Relaxed point defects in Ti4CN3 (Pm-3m)

Each is one defect in a periodic cell, named by the atoms that it adds and removes. Nearby atoms may have rearranged, and its site needn't be the most stable one. Unless it was free, the lattice is the bulk crystal's, which may come from another functional.

Mg in place of one Ti atom (C9MgN27Ti35), relaxed in r2SCAN:
72
Lattice="0 -4.254 -8.508 -8.508 0 4.254 -4.254 8.508 0" pbc="T T T"
Ti -4.253 -2.125 -6.376
C -2.125 -2.129 -6.383
N -4.256 0.002 -6.385
Ti -2.132 -0.001 -6.379
C -6.379 2.128 -6.383
Ti -4.25 2.129 -6.38
Ti -6.38 4.255 -6.383
N -4.253 4.253 -6.353
N -8.507 -2.099 -4.255
Ti -6.383 -2.126 -4.258
N -4.256 -2.131 -4.252
Ti -2.129 -2.122 -4.255
N 0 -2.127 -4.254
Ti -8.511 0.027 -4.251
N -6.384 -0.001 -4.255
Ti -4.253 -0.001 -4.255
N -2.123 0.002 -4.252
Ti -10.637 2.128 -4.255
N -8.508 2.141 -4.254
Ti -6.38 2.124 -4.257
N -4.253 2.13 -4.255
Ti -2.127 2.127 -4.254
N -10.607 4.255 -4.253
Ti -8.481 4.251 -4.257
N -6.367 4.254 -4.254
Ti -4.257 4.257 -4.227
Ti -8.509 -2.129 -2.128
C -6.382 -2.129 -2.129
Ti -4.254 -2.127 -2.127
N -8.508 0 -2.141
Ti -6.378 -0.003 -2.128
N -4.253 -0.001 -2.124
Ti -2.128 -0.004 -2.125
C -10.637 2.129 -2.128
Ti -8.511 2.128 -2.124
C -6.381 2.127 -2.127
Ti -4.251 2.126 -2.13
C -2.125 2.125 -2.126
Ti -10.634 4.258 -2.129
N -8.509 4.255 -2.13
Ti -6.384 4.257 -2.126
N -4.254 4.254 -2.113
C -6.38 6.383 -2.125
Ti -4.253 6.383 -2.126
Ti -8.505 -0.003 -0.027
N -6.395 0 0
Ti -4.281 0.003 0.003
N -2.155 -0.001 -0.001
Mg 0 0 0
N -8.509 2.124 0.001
Ti -6.382 2.13 0.003
N -4.254 2.113 0
Ti -2.125 2.126 0.001
Ti -4.251 4.227 -0.003
N -10.639 4.252 -0.002
Ti -8.509 4.255 0.001
N -6.378 4.255 0.001
N -2.127 4.254 0
Ti -10.633 6.376 0.001
N -8.506 6.385 -0.002
Ti -6.379 6.38 0.004
N -4.255 6.353 0.001
N -8.509 0.001 2.099
Ti -6.382 -0.001 2.129
N -4.254 0 2.127
Ti -8.512 2.125 2.126
C -6.383 2.126 2.129
Ti -10.63 4.255 2.125
N -8.506 4.252 2.131
Ti -6.381 4.254 2.127
C -10.637 6.383 2.129
Ti -8.509 6.379 2.122
